Relaxed surfaces of AuRh3Mg4 (I4/mmm)

Miller indices refer to the conventional cell with roughly a = 4.4 Å, c = 12.5 Å. A slab's termination, or an adsorbate's site, needn't be the most stable one. Unless it was free, the lattice is the bulk crystal's, which may come from another functional.

A (100) slab (5 Au, 20 Mg and 15 Rh atoms), relaxed in r2SCAN:
40
Lattice="4.4059 0 0 0 12.5458 0 0 0 23.1517" pbc="T T F"
Mg 2.203 1.637 7.115
Mg 2.203 4.7 7.057
Mg 2.203 7.846 7.057
Mg 2.203 10.909 7.115
Au 0 0 7.259
Rh 0 3.162 7.266
Rh 0 9.384 7.266
Rh 0 6.273 7.388
Rh 2.203 0 9.345
Rh 2.203 3.133 9.332
Rh 2.203 9.413 9.332
Mg 0 1.638 9.385
Mg 0 4.632 9.42
Au 2.203 6.273 9.384
Mg 0 7.914 9.42
Mg 0 10.908 9.385
Au 0 0 11.576
Mg 2.203 1.634 11.576
Rh 0 3.122 11.576
Mg 2.203 4.62 11.576
Rh 0 6.273 11.576
Mg 2.203 7.926 11.576
Rh 0 9.424 11.576
Mg 2.203 10.912 11.576
Mg 0 4.632 13.732
Mg 0 7.914 13.732
Rh 2.203 0 13.807
Mg 0 1.638 13.767
Rh 2.203 3.133 13.82
Au 2.203 6.273 13.768
Rh 2.203 9.413 13.82
Mg 0 10.908 13.767
Rh 0 6.273 15.764
Au 0 0 15.893
Rh 0 3.162 15.885
Rh 0 9.384 15.885
Mg 2.203 1.637 16.037
Mg 2.203 10.909 16.037
Mg 2.203 4.7 16.095
Mg 2.203 7.846 16.095

A (001) slab (2 Au, 8 Mg and 6 Rh atoms), relaxed in r2SCAN with the first 8 atoms held:
16
Lattice="4.4059 0 0 0 4.4059 0 0 0 25.2523" pbc="T T F"
Mg 2.203 0 10.176
Mg 0 2.203 10.176
Rh 0 0 11.809
Au 2.203 2.203 11.809
Mg 2.203 0 13.443
Mg 0 2.203 13.443
Rh 0 0 14.94
Rh 2.203 2.203 14.952
Mg 2.203 0 7.228
Mg 0 2.203 7.228
Rh 0 0 8.631
Rh 2.203 2.203 8.627
Mg 2.203 0 16.469
Mg 0 2.203 16.469
Rh 2.203 2.203 17.913
Au 0 0 18.011

A (114) slab (5 Au, 20 Mg and 15 Rh atoms), relaxed in r2SCAN:
40
Lattice="6.2308 0 0 3.1154 8.8415 0 0 0 23.2733" pbc="T T F"
Mg 1.561 0.007 7.101
Mg 4.669 0.007 7.101
Mg 1.588 4.508 7.165
Mg 4.643 4.508 7.165
Au 6.231 2.258 7.33
Rh 3.115 6.704 7.337
Rh 6.231 6.686 7.326
Rh 3.115 2.23 7.385
Au 3.115 0.07 9.421
Rh 6.231 0.051 9.395
Rh 3.115 4.492 9.4
Rh 6.231 4.506 9.379
Mg 4.678 6.657 9.413
Mg 7.784 6.657 9.413
Mg 1.561 2.327 9.508
Mg 4.67 2.327 9.508
Rh 6.231 2.276 11.617
Mg 4.675 4.455 11.583
Mg 7.787 4.455 11.583
Au 3.115 6.705 11.637
Rh 6.231 6.705 11.637
Mg 1.559 0.115 11.691
Mg 4.672 0.115 11.691
Rh 3.115 2.293 11.656
Mg 1.555 2.243 13.766
Mg 4.676 2.243 13.766
Rh 3.115 0.063 13.895
Rh 6.231 0.078 13.873
Rh 3.115 4.518 13.878
Au 6.231 4.499 13.852
Mg 4.678 6.754 13.861
Mg 7.784 6.754 13.861
Au 3.115 2.312 15.943
Rh 6.231 2.339 15.888
Rh 3.115 6.707 15.936
Rh 6.231 6.725 15.947
Mg 1.527 0.061 16.108
Mg 4.704 0.061 16.108
Mg 4.677 4.562 16.172
Mg 7.785 4.562 16.172

A (101) slab (6 Au, 24 Mg and 18 Rh atoms), relaxed in r2SCAN:
48
Lattice="7.0039 0 0 2.7715 8.3645 0 0 0 26.8109" pbc="T T F"
Au 2.938 8.323 7.445
Mg 2.131 1.765 7.741
Mg 3.44 5.688 7.707
Rh 5.509 7.428 8.273
Rh 4.293 3.254 8.379
Mg 6.406 4.901 8.534
Mg 4.848 0.658 8.613
Rh 6.957 2.312 9.267
Rh 8.382 6.537 9.278
Mg 2.125 3.937 9.749
Mg 3.569 8.106 9.91
Rh 4.224 5.532 10.23
Rh 2.841 1.407 10.27
Mg 4.867 3.028 10.847
Mg 6.232 7.213 10.787
Au 5.597 0.458 11.348
Au 7.008 4.643 11.284
Mg 2.168 6.239 11.841
Mg 0.776 2.066 11.861
Rh 2.817 3.708 12.355
Rh 4.206 7.889 12.403
Mg 4.857 5.354 12.844
Mg 3.458 1.174 12.884
Rh 5.618 2.78 13.405
Rh 7.004 6.962 13.405
Mg 7.778 4.386 13.926
Mg 6.38 0.206 13.967
Rh 2.798 6.035 14.408
Rh 1.415 1.852 14.456
Mg 3.456 3.494 14.95
Mg 4.835 7.686 14.97
Au 4.229 0.916 15.526
Au 5.639 5.101 15.463
Mg 6.37 2.532 15.964
Mg 7.776 6.711 16.024
Rh 1.392 4.152 16.541
Rh 0.009 0.028 16.581
Mg 3.435 5.819 16.901
Mg 2.107 1.623 17.062
Rh 4.279 3.247 17.544
Rh 5.626 7.388 17.533
Mg 6.389 4.902 18.198
Mg 4.83 0.658 18.277
Rh 6.943 2.305 18.432
Rh 8.499 6.496 18.538
Mg 2.101 3.795 19.07
Mg 3.564 8.236 19.104
Au 4.066 5.601 19.366

A (116) slab (12 Au, 48 Mg and 36 Rh atoms), relaxed in r2SCAN:
96
Lattice="6.2308 0 0 0 22.5124 0 0 0 24.757" pbc="T T F"
Au 0 22.403 7.43
Rh 3.115 0.014 7.515
Mg 1.551 13.623 7.604
Mg 4.68 13.623 7.604
Mg 1.578 2.177 7.66
Mg 4.653 2.177 7.66
Rh 0 15.669 8.111
Rh 3.115 15.66 8.133
Rh 0 4.273 8.227
Rh 3.115 4.292 8.249
Mg 1.556 17.822 8.229
Mg 4.675 17.822 8.229
Mg 1.554 6.424 8.419
Mg 4.677 6.424 8.419
Au 3.115 19.986 8.778
Rh 0 19.926 8.907
Rh 0 8.51 9.137
Au 3.115 8.568 9.081
Mg 1.525 10.824 9.194
Mg 4.706 10.824 9.194
Mg 1.556 22.124 9.543
Mg 4.675 22.124 9.543
Rh 0 12.975 9.623
Rh 3.115 12.959 9.605
Rh 0 1.763 9.849
Rh 3.115 1.731 9.852
Mg 1.547 15.141 10.136
Mg 4.683 15.141 10.136
Mg 1.553 3.855 10.267
Mg 4.678 3.855 10.267
Au 0 17.395 10.512
Rh 3.115 17.377 10.479
Au 0 6.047 10.736
Rh 3.115 6.035 10.704
Mg 1.572 19.558 11.039
Mg 4.659 19.558 11.039
Mg 1.562 8.229 11.252
Mg 4.669 8.229 11.252
Rh 0 10.418 11.37
Rh 3.115 10.441 11.372
Rh 0 21.66 11.615
Rh 3.115 21.681 11.644
Mg 1.56 12.549 11.771
Mg 4.671 12.549 11.771
Mg 1.551 1.284 12.003
Mg 4.68 1.284 12.003
Rh 0 14.754 12.305
Au 3.115 14.767 12.319
Au 3.115 3.48 12.438
Rh 0 3.494 12.452
Mg 1.551 16.964 12.754
Mg 4.68 16.964 12.754
Mg 1.56 5.699 12.986
Mg 4.671 5.699 12.986
Rh 0 19.101 13.142
Rh 3.115 19.08 13.113
Rh 0 7.829 13.387
Rh 3.115 7.807 13.385
Mg 1.562 10.019 13.505
Mg 4.669 10.019 13.505
Mg 1.572 21.202 13.718
Mg 4.659 21.202 13.718
Au 0 12.201 14.021
Rh 3.115 12.213 14.053
Au 0 0.853 14.245
Rh 3.115 0.871 14.278
Mg 1.553 14.393 14.49
Mg 4.678 14.393 14.49
Mg 1.547 3.107 14.621
Mg 4.683 3.107 14.621
Rh 0 16.485 14.908
Rh 3.115 16.517 14.905
Rh 0 5.273 15.134
Rh 3.115 5.288 15.152
Mg 1.556 18.637 15.214
Mg 4.675 18.637 15.214
Mg 1.525 7.424 15.563
Mg 4.706 7.424 15.563
Rh 0 9.738 15.62
Au 3.115 9.68 15.676
Rh 0 20.834 15.85
Au 3.115 20.774 15.979
Mg 1.554 11.824 16.338
Mg 4.677 11.824 16.338
Mg 1.556 0.425 16.528
Mg 4.675 0.425 16.528
Rh 0 13.975 16.53
Rh 3.115 13.956 16.508
Rh 0 2.579 16.646
Rh 3.115 2.588 16.624
Mg 1.578 16.071 17.097
Mg 4.653 16.071 17.097
Mg 1.551 4.625 17.153
Mg 4.68 4.625 17.153
Rh 3.115 18.233 17.242
Au 0 18.357 17.327
